Relaxed structures from a DFT study of the etch step *RhCl2 + *Cl → RhCl3(g) (the Rh is an adatom, and takes Cl from the terrace) on Rh(111) with 4.0 Cl per nm² on its terrace

They can include metastable forms and reference structures, such as a clean host or a free molecule. Learned potentials proposed many of the starting structures, and made any amorphous part.

A slab (Cl6Rh65), relaxed in r2SCAN+rVV10 with the first 32 atoms held:
71
Lattice="10.7142 0 0 -5.3571 9.2788 0 0 0 22.5" pbc="T T F"
Rh 0 1.546 6
Rh 2.679 1.546 6
Rh 5.357 1.546 6
Rh 8.036 1.546 6
Rh -1.339 3.866 6
Rh 1.339 3.866 6
Rh 4.018 3.866 6
Rh 6.696 3.866 6
Rh -2.679 6.186 6
Rh 0 6.186 6
Rh 2.679 6.186 6
Rh 5.357 6.186 6
Rh -4.018 8.506 6
Rh -1.339 8.506 6
Rh 1.339 8.506 6
Rh 4.018 8.506 6
Rh 1.339 0.773 8.187
Rh 4.018 0.773 8.187
Rh 6.696 0.773 8.187
Rh 9.375 0.773 8.187
Rh 0 3.093 8.187
Rh 2.679 3.093 8.187
Rh 5.357 3.093 8.187
Rh 8.036 3.093 8.187
Rh -1.339 5.413 8.187
Rh 1.339 5.413 8.187
Rh 4.018 5.413 8.187
Rh 6.696 5.413 8.187
Rh -2.679 7.732 8.187
Rh 0 7.732 8.187
Rh 2.679 7.732 8.187
Rh 5.357 7.732 8.187
Rh 0 0.013 10.328
Rh 5.35 0 10.321
Rh -1.34 2.325 10.311
Rh 4.017 2.329 10.345
Rh -2.671 4.637 10.332
Rh 2.677 4.637 10.32
Rh 1.327 6.957 10.337
Rh 4.016 6.955 10.335
Rh 6.696 6.958 10.328
Rh 8.035 0 10.36
Rh 1.349 2.318 10.374
Rh 6.682 2.319 10.392
Rh -0.008 4.645 10.358
Rh 5.354 4.648 10.364
Rh -1.348 6.963 10.392
Rh -2.697 9.273 10.353
Rh 8.028 1.535 12.526
Rh 0.005 1.576 12.507
Rh 2.649 1.563 12.513
Rh 5.376 1.55 12.518
Rh -1.332 3.849 12.5
Rh 1.346 3.868 12.503
Rh 4.019 3.874 12.541
Rh 6.691 3.857 12.517
Rh -2.674 6.17 12.522
Rh 2.661 6.204 12.483
Rh 5.319 6.184 12.483
Rh -4.032 8.523 12.505
Rh -1.357 8.482 12.505
Rh 1.345 8.515 12.475
Rh 3.976 8.511 12.49
Rh -0.015 6.203 12.587
Cl 4.011 0.745 14.366
Cl 9.387 2.215 14.419
Cl 5.296 7.904 14.382
Cl 7.223 5.06 14.487
Rh 1.706 5.244 14.582
Cl 3.689 4.148 14.864
Cl -0.183 6.495 14.956

A slab (Cl6Rh65), relaxed in r2SCAN+rVV10 with the first 32 atoms held:
71
Lattice="10.7142 0 0 -5.3571 9.2788 0 0 0 22.5" pbc="T T F"
Rh 0 1.546 6
Rh 2.679 1.546 6
Rh 5.357 1.546 6
Rh 8.036 1.546 6
Rh -1.339 3.866 6
Rh 1.339 3.866 6
Rh 4.018 3.866 6
Rh 6.696 3.866 6
Rh -2.679 6.186 6
Rh 0 6.186 6
Rh 2.679 6.186 6
Rh 5.357 6.186 6
Rh -4.018 8.506 6
Rh -1.339 8.506 6
Rh 1.339 8.506 6
Rh 4.018 8.506 6
Rh 1.339 0.773 8.187
Rh 4.018 0.773 8.187
Rh 6.696 0.773 8.187
Rh 9.375 0.773 8.187
Rh 0 3.093 8.187
Rh 2.679 3.093 8.187
Rh 5.357 3.093 8.187
Rh 8.036 3.093 8.187
Rh -1.339 5.413 8.187
Rh 1.339 5.413 8.187
Rh 4.018 5.413 8.187
Rh 6.696 5.413 8.187
Rh -2.679 7.732 8.187
Rh 0 7.732 8.187
Rh 2.679 7.732 8.187
Rh 5.357 7.732 8.187
Rh -0.001 0.011 10.341
Rh 1.34 2.324 10.318
Rh 6.696 2.329 10.341
Rh 9.357 2.317 10.345
Rh 0.002 4.65 10.335
Rh 5.361 4.642 10.322
Rh -1.345 6.959 10.311
Rh 4.009 6.954 10.347
Rh 6.691 6.95 10.349
Rh -0.01 9.277 10.336
Rh 2.684 9.268 10.345
Rh 4.034 2.313 10.358
Rh -2.673 4.638 10.377
Rh 2.67 4.634 10.371
Rh 1.342 6.961 10.381
Rh -2.687 9.268 10.362
Rh 0.011 1.548 12.486
Rh 2.702 1.554 12.475
Rh 5.319 1.564 12.514
Rh 8.033 1.553 12.496
Rh 4 3.839 12.515
Rh -1.363 3.868 12.498
Rh 1.354 3.867 12.505
Rh 6.699 3.878 12.546
Rh -2.688 6.19 12.511
Rh -0.018 6.209 12.507
Rh 5.355 6.17 12.468
Rh -4.033 8.531 12.523
Rh -1.375 8.51 12.517
Rh 1.348 8.492 12.492
Rh 4.034 8.522 12.52
Rh 2.66 6.183 12.586
Cl 6.695 0.743 14.358
Cl -0.006 3.141 14.373
Cl -1.375 6.981 14.413
Cl 5.368 8.546 14.522
Rh 4.398 5.215 14.577
Cl 6.425 4.19 14.87
Cl 2.356 6.226 14.946

A slab (Cl6Rh65), relaxed in r2SCAN+rVV10 with the first 32 atoms held:
71
Lattice="10.7142 0 0 -5.3571 9.2788 0 0 0 22.5" pbc="T T F"
Rh 0 1.546 6
Rh 2.679 1.546 6
Rh 5.357 1.546 6
Rh 8.036 1.546 6
Rh -1.339 3.866 6
Rh 1.339 3.866 6
Rh 4.018 3.866 6
Rh 6.696 3.866 6
Rh -2.679 6.186 6
Rh 0 6.186 6
Rh 2.679 6.186 6
Rh 5.357 6.186 6
Rh -4.018 8.506 6
Rh -1.339 8.506 6
Rh 1.339 8.506 6
Rh 4.018 8.506 6
Rh 1.339 0.773 8.187
Rh 4.018 0.773 8.187
Rh 6.696 0.773 8.187
Rh 9.375 0.773 8.187
Rh 0 3.093 8.187
Rh 2.679 3.093 8.187
Rh 5.357 3.093 8.187
Rh 8.036 3.093 8.187
Rh -1.339 5.413 8.187
Rh 1.339 5.413 8.187
Rh 4.018 5.413 8.187
Rh 6.696 5.413 8.187
Rh -2.679 7.732 8.187
Rh 0 7.732 8.187
Rh 2.679 7.732 8.187
Rh 5.357 7.732 8.187
Rh 2.682 0.002 10.319
Rh 9.365 2.325 10.331
Rh 0.004 4.642 10.311
Rh 5.373 4.628 10.331
Rh 6.697 6.948 10.327
Rh -1.332 6.956 10.333
Rh -5.344 9.273 10.341
Rh -0.012 9.272 10.343
Rh 2.672 9.274 10.33
Rh 1.334 2.326 10.359
Rh 4.038 2.324 10.359
Rh 6.713 2.315 10.374
Rh -2.677 4.641 10.379
Rh 2.687 4.637 10.363
Rh 1.347 6.961 10.381
Rh 4.018 6.968 10.362
Rh 0.042 1.544 12.495
Rh 5.328 1.534 12.539
Rh 2.676 1.576 12.476
Rh 8.045 1.564 12.486
Rh 3.993 3.839 12.508
Rh -1.335 3.876 12.504
Rh 1.344 3.857 12.527
Rh -2.689 6.175 12.488
Rh 0.009 6.172 12.511
Rh 2.676 6.22 12.544
Rh 5.353 6.205 12.475
Rh -4.021 8.512 12.493
Rh -1.346 8.518 12.488
Rh 1.308 8.505 12.527
Rh 4.03 8.491 12.505
Rh 6.69 3.864 12.585
Cl 9.481 0.763 14.371
Cl -0.034 4.615 14.402
Cl -2.74 7.707 14.38
Cl 5.939 0.332 14.51
Rh 4.926 4.92 14.564
Cl 3.02 6.133 14.889
Cl 6.935 3.844 14.952

A slab (Cl6Rh65, net moment 2.6 μB), relaxed in r2SCAN+rVV10 with the first 32 atoms held:
71
Lattice="10.7142 0 0 -5.3571 9.2788 0 0 0 22.5" pbc="T T F"
Rh 0 1.546 6
Rh 2.679 1.546 6
Rh 5.357 1.546 6
Rh 8.036 1.546 6
Rh -1.339 3.866 6
Rh 1.339 3.866 6
Rh 4.018 3.866 6
Rh 6.696 3.866 6
Rh -2.679 6.186 6
Rh 0 6.186 6
Rh 2.679 6.186 6
Rh 5.357 6.186 6
Rh -4.018 8.506 6
Rh -1.339 8.506 6
Rh 1.339 8.506 6
Rh 4.018 8.506 6
Rh 1.339 0.773 8.187
Rh 4.018 0.773 8.187
Rh 6.696 0.773 8.187
Rh 9.375 0.773 8.187
Rh 0 3.093 8.187
Rh 2.679 3.093 8.187
Rh 5.357 3.093 8.187
Rh 8.036 3.093 8.187
Rh -1.339 5.413 8.187
Rh 1.339 5.413 8.187
Rh 4.018 5.413 8.187
Rh 6.696 5.413 8.187
Rh -2.679 7.732 8.187
Rh 0 7.732 8.187
Rh 2.679 7.732 8.187
Rh 5.357 7.732 8.187
Rh 2.682 0.003 10.322
Rh 9.364 2.326 10.334
Rh 0.003 4.641 10.315
Rh 5.37 4.629 10.334
Rh 6.696 6.948 10.328
Rh -1.333 6.956 10.337
Rh -5.342 9.273 10.345
Rh -0.013 9.273 10.346
Rh 2.672 9.275 10.332
Rh 1.334 2.326 10.363
Rh 4.038 2.325 10.362
Rh 6.712 2.317 10.38
Rh -2.679 4.643 10.384
Rh 2.686 4.639 10.366
Rh 1.346 6.961 10.386
Rh 4.017 6.969 10.366
Rh 0.042 1.544 12.497
Rh 5.33 1.533 12.54
Rh 2.676 1.573 12.479
Rh 8.045 1.564 12.489
Rh 3.993 3.832 12.508
Rh -1.333 3.874 12.505
Rh 1.343 3.857 12.53
Rh -2.688 6.176 12.49
Rh 0.011 6.172 12.514
Rh 5.357 6.208 12.473
Rh -4.019 8.514 12.496
Rh -1.344 8.517 12.491
Rh 1.308 8.503 12.528
Rh 4.031 8.492 12.506
Rh 6.695 3.862 12.6
Rh 2.679 6.217 12.552
Cl 9.478 0.764 14.374
Cl -0.041 4.613 14.407
Cl -2.746 7.705 14.386
Cl 5.94 0.333 14.512
Rh 4.907 4.933 14.558
Cl 3 6.152 14.911
Cl 6.899 3.854 14.97

A slab (Cl6Rh65, net moment 2.9 μB), relaxed in r2SCAN+rVV10 with the first 32 atoms held:
71
Lattice="10.7142 0 0 -5.3571 9.2788 0 0 0 22.5" pbc="T T F"
Rh 0 1.546 6
Rh 2.679 1.546 6
Rh 5.357 1.546 6
Rh 8.036 1.546 6
Rh -1.339 3.866 6
Rh 1.339 3.866 6
Rh 4.018 3.866 6
Rh 6.696 3.866 6
Rh -2.679 6.186 6
Rh 0 6.186 6
Rh 2.679 6.186 6
Rh 5.357 6.186 6
Rh -4.018 8.506 6
Rh -1.339 8.506 6
Rh 1.339 8.506 6
Rh 4.018 8.506 6
Rh 1.339 0.773 8.187
Rh 4.018 0.773 8.187
Rh 6.696 0.773 8.187
Rh 9.375 0.773 8.187
Rh 0 3.093 8.187
Rh 2.679 3.093 8.187
Rh 5.357 3.093 8.187
Rh 8.036 3.093 8.187
Rh -1.339 5.413 8.187
Rh 1.339 5.413 8.187
Rh 4.018 5.413 8.187
Rh 6.696 5.413 8.187
Rh -2.679 7.732 8.187
Rh 0 7.732 8.187
Rh 2.679 7.732 8.187
Rh 5.357 7.732 8.187
Rh -0.001 0.012 10.344
Rh 1.34 2.324 10.321
Rh 6.695 2.329 10.344
Rh 9.356 2.317 10.349
Rh 5.361 4.642 10.326
Rh 0.001 4.65 10.337
Rh -1.345 6.959 10.314
Rh -0.011 9.277 10.339
Rh 2.685 9.267 10.347
Rh 4.034 2.314 10.361
Rh -2.673 4.637 10.381
Rh 2.669 4.634 10.375
Rh 1.342 6.962 10.385
Rh 4.008 6.954 10.35
Rh 6.691 6.95 10.351
Rh -2.687 9.268 10.365
Rh 0.009 1.547 12.488
Rh 2.7 1.553 12.478
Rh 5.32 1.562 12.517
Rh 8.033 1.553 12.498
Rh 3.999 3.836 12.516
Rh -1.363 3.867 12.501
Rh 1.354 3.867 12.507
Rh -2.687 6.191 12.513
Rh -0.018 6.208 12.509
Rh 5.358 6.172 12.468
Rh -4.033 8.531 12.526
Rh -1.374 8.51 12.519
Rh 1.348 8.491 12.493
Rh 4.034 8.522 12.523
Rh 6.697 3.878 12.55
Rh 2.661 6.183 12.598
Cl 6.697 0.74 14.363
Cl -0.007 3.141 14.377
Cl -1.371 6.978 14.416
Cl 5.368 8.541 14.525
Rh 4.41 5.206 14.575
Cl 6.445 4.188 14.883
Cl 2.373 6.216 14.957

A slab (Cl3Rh64, net moment 2 μB), relaxed in r2SCAN+rVV10 with the first 32 atoms held:
67
Lattice="10.7142 0 0 -5.3571 9.2788 0 0 0 22.5" pbc="T T F"
Rh 0 1.546 6
Rh 2.679 1.546 6
Rh 5.357 1.546 6
Rh 8.036 1.546 6
Rh -1.339 3.866 6
Rh 1.339 3.866 6
Rh 4.018 3.866 6
Rh 6.696 3.866 6
Rh -2.679 6.186 6
Rh 0 6.186 6
Rh 2.679 6.186 6
Rh 5.357 6.186 6
Rh -4.018 8.506 6
Rh -1.339 8.506 6
Rh 1.339 8.506 6
Rh 4.018 8.506 6
Rh 1.339 0.773 8.187
Rh 4.018 0.773 8.187
Rh 6.696 0.773 8.187
Rh 9.375 0.773 8.187
Rh 0 3.093 8.187
Rh 2.679 3.093 8.187
Rh 5.357 3.093 8.187
Rh 8.036 3.093 8.187
Rh -1.339 5.413 8.187
Rh 1.339 5.413 8.187
Rh 4.018 5.413 8.187
Rh 6.696 5.413 8.187
Rh -2.679 7.732 8.187
Rh 0 7.732 8.187
Rh 2.679 7.732 8.187
Rh 5.357 7.732 8.187
Rh 8.03 -0.001 10.327
Rh 1.342 2.32 10.327
Rh 6.695 2.319 10.332
Rh 0.003 4.647 10.342
Rh 5.359 4.638 10.329
Rh -4.01 6.952 10.344
Rh -1.339 6.96 10.323
Rh 4.018 6.958 10.329
Rh -2.668 9.277 10.346
Rh -0.008 9.277 10.347
Rh 0.003 0.016 10.357
Rh 4.033 2.309 10.362
Rh 9.359 2.316 10.355
Rh -2.666 4.639 10.376
Rh 2.662 4.629 10.357
Rh 1.331 6.971 10.376
Rh 0.01 1.505 12.518
Rh 2.693 1.541 12.488
Rh 8.044 1.549 12.504
Rh 5.323 1.577 12.527
Rh -1.368 3.862 12.505
Rh 1.381 3.88 12.52
Rh 4.022 3.878 12.493
Rh 6.674 3.895 12.49
Rh -2.702 6.185 12.539
Rh 0.01 6.2 12.525
Rh 2.701 6.179 12.493
Rh 5.348 6.181 12.489
Rh -4.04 8.508 12.48
Rh -1.369 8.505 12.528
Rh 1.369 8.477 12.511
Rh 4.042 8.476 12.484
Cl 6.709 0.777 14.37
Cl 0.009 3.083 14.367
Cl -1.342 6.946 14.418

A slab (Cl6Rh65, net moment 3.5 μB), relaxed in r2SCAN+rVV10 with the first 32 atoms held:
71
Lattice="10.7142 0 0 -5.3571 9.2788 0 0 0 22.5" pbc="T T F"
Rh 0 1.546 6
Rh 2.679 1.546 6
Rh 5.357 1.546 6
Rh 8.036 1.546 6
Rh -1.339 3.866 6
Rh 1.339 3.866 6
Rh 4.018 3.866 6
Rh 6.696 3.866 6
Rh -2.679 6.186 6
Rh 0 6.186 6
Rh 2.679 6.186 6
Rh 5.357 6.186 6
Rh -4.018 8.506 6
Rh -1.339 8.506 6
Rh 1.339 8.506 6
Rh 4.018 8.506 6
Rh 1.339 0.773 8.187
Rh 4.018 0.773 8.187
Rh 6.696 0.773 8.187
Rh 9.375 0.773 8.187
Rh 0 3.093 8.187
Rh 2.679 3.093 8.187
Rh 5.357 3.093 8.187
Rh 8.036 3.093 8.187
Rh -1.339 5.413 8.187
Rh 1.339 5.413 8.187
Rh 4.018 5.413 8.187
Rh 6.696 5.413 8.187
Rh -2.679 7.732 8.187
Rh 0 7.732 8.187
Rh 2.679 7.732 8.187
Rh 5.357 7.732 8.187
Rh 2.681 0.002 10.321
Rh 10.709 0.003 10.323
Rh 4.02 2.329 10.349
Rh -0.001 4.639 10.329
Rh 2.684 4.638 10.324
Rh 1.34 6.963 10.325
Rh 6.696 6.954 10.323
Rh 0.009 9.276 10.348
Rh -1.344 2.333 10.356
Rh 1.337 2.306 10.375
Rh 6.695 2.319 10.423
Rh -2.671 4.63 10.353
Rh 5.349 4.629 10.354
Rh -1.352 6.965 10.374
Rh 4.034 6.969 10.374
Rh 2.665 9.276 10.357
Rh 0.026 1.555 12.508
Rh 2.643 1.553 12.504
Rh 5.368 1.553 12.531
Rh 8.018 1.556 12.532
Rh 6.695 3.848 12.532
Rh 1.338 3.876 12.47
Rh -2.659 6.206 12.505
Rh 0.015 6.175 12.472
Rh 2.684 6.19 12.463
Rh 5.333 6.208 12.511
Rh -4.019 8.505 12.466
Rh -1.352 8.474 12.502
Rh 4.024 8.475 12.512
Rh -1.312 3.883 12.59
Rh 3.993 3.875 12.573
Rh 1.333 8.477 12.577
Cl 3.959 0.743 14.356
Cl 9.402 0.75 14.366
Cl 6.687 5.456 14.363
Rh 1.483 5.441 14.555
Cl -0.684 4.314 14.835
Cl 1.153 7.781 14.837
Cl 3.391 4.089 14.854

A slab (Cl6Rh65, net moment 3.7 μB), relaxed in r2SCAN+rVV10 with the first 32 atoms held:
71
Lattice="10.7142 0 0 -5.3571 9.2788 0 0 0 22.5" pbc="T T F"
Rh 0 1.546 6
Rh 2.679 1.546 6
Rh 5.357 1.546 6
Rh 8.036 1.546 6
Rh -1.339 3.866 6
Rh 1.339 3.866 6
Rh 4.018 3.866 6
Rh 6.696 3.866 6
Rh -2.679 6.186 6
Rh 0 6.186 6
Rh 2.679 6.186 6
Rh 5.357 6.186 6
Rh -4.018 8.506 6
Rh -1.339 8.506 6
Rh 1.339 8.506 6
Rh 4.018 8.506 6
Rh 1.339 0.773 8.187
Rh 4.018 0.773 8.187
Rh 6.696 0.773 8.187
Rh 9.375 0.773 8.187
Rh 0 3.093 8.187
Rh 2.679 3.093 8.187
Rh 5.357 3.093 8.187
Rh 8.036 3.093 8.187
Rh -1.339 5.413 8.187
Rh 1.339 5.413 8.187
Rh 4.018 5.413 8.187
Rh 6.696 5.413 8.187
Rh -2.679 7.732 8.187
Rh 0 7.732 8.187
Rh 2.679 7.732 8.187
Rh 5.357 7.732 8.187
Rh 2.687 0.002 10.329
Rh -1.334 2.324 10.319
Rh 4.009 2.318 10.344
Rh 0 4.635 10.321
Rh 5.351 4.641 10.323
Rh -1.347 6.973 10.341
Rh 1.339 6.961 10.314
Rh -5.344 9.277 10.333
Rh 2.675 9.273 10.329
Rh 1.343 2.327 10.394
Rh 6.704 2.303 10.353
Rh 2.686 4.642 10.406
Rh 8.019 4.633 10.358
Rh -4.006 6.964 10.365
Rh 4.024 6.974 10.357
Rh 0.006 9.277 10.414
Rh -0.015 6.169 12.385
Rh 2.673 1.543 12.521
Rh 5.373 1.523 12.515
Rh 8.032 1.55 12.499
Rh 0.015 1.574 12.491
Rh -1.354 3.866 12.47
Rh 3.997 3.889 12.523
Rh 6.704 3.871 12.497
Rh 2.692 6.189 12.526
Rh 5.352 6.201 12.48
Rh -4.001 8.487 12.516
Rh 1.336 8.49 12.535
Rh 4.052 8.493 12.492
Rh 1.321 3.886 12.589
Rh -2.709 6.151 12.55
Rh -1.322 8.474 12.621
Cl 2.665 0.061 14.434
Cl 9.411 0.841 14.371
Cl 5.352 3.096 14.381
Cl 1.959 7.366 14.62
Rh -0.159 6.457 14.796
Cl 0.767 4.278 14.88
Cl -2.353 5.723 14.853

A slab (Cl6Rh65, net moment 3.1 μB), relaxed in r2SCAN+rVV10 with the first 32 atoms held:
71
Lattice="10.7142 0 0 -5.3571 9.2788 0 0 0 22.5" pbc="T T F"
Rh 0 1.546 6
Rh 2.679 1.546 6
Rh 5.357 1.546 6
Rh 8.036 1.546 6
Rh -1.339 3.866 6
Rh 1.339 3.866 6
Rh 4.018 3.866 6
Rh 6.696 3.866 6
Rh -2.679 6.186 6
Rh 0 6.186 6
Rh 2.679 6.186 6
Rh 5.357 6.186 6
Rh -4.018 8.506 6
Rh -1.339 8.506 6
Rh 1.339 8.506 6
Rh 4.018 8.506 6
Rh 1.339 0.773 8.187
Rh 4.018 0.773 8.187
Rh 6.696 0.773 8.187
Rh 9.375 0.773 8.187
Rh 0 3.093 8.187
Rh 2.679 3.093 8.187
Rh 5.357 3.093 8.187
Rh 8.036 3.093 8.187
Rh -1.339 5.413 8.187
Rh 1.339 5.413 8.187
Rh 4.018 5.413 8.187
Rh 6.696 5.413 8.187
Rh -2.679 7.732 8.187
Rh 0 7.732 8.187
Rh 2.679 7.732 8.187
Rh 5.357 7.732 8.187
Rh 0.003 0.003 10.337
Rh 2.676 0.003 10.337
Rh -0.003 4.636 10.323
Rh 2.682 4.636 10.323
Rh 1.339 6.957 10.328
Rh 6.696 6.954 10.314
Rh -1.341 2.336 10.357
Rh 1.339 2.301 10.375
Rh 4.02 2.335 10.357
Rh 6.696 2.305 10.388
Rh -2.672 4.641 10.357
Rh 5.35 4.642 10.357
Rh -1.341 6.969 10.367
Rh 4.02 6.969 10.368
Rh 0.009 9.273 10.35
Rh 2.67 9.273 10.35
Rh 0.027 1.566 12.515
Rh 2.652 1.566 12.514
Rh 5.378 1.566 12.525
Rh 8.015 1.566 12.525
Rh 1.339 3.852 12.471
Rh 6.696 3.854 12.477
Rh -2.681 6.189 12.515
Rh 0.017 6.177 12.468
Rh 2.662 6.177 12.468
Rh 5.36 6.19 12.515
Rh -4.018 8.496 12.504
Rh -1.327 8.489 12.492
Rh 4.006 8.49 12.492
Rh -1.343 3.899 12.572
Rh 4.022 3.899 12.572
Rh 1.339 8.472 12.587
Cl 3.994 0.784 14.361
Cl 9.399 0.784 14.361
Cl -4.018 6.982 14.41
Rh 1.342 5.225 14.572
Cl -0.897 4.5 14.827
Cl 3.578 4.494 14.829
Cl 1.337 7.7 14.833
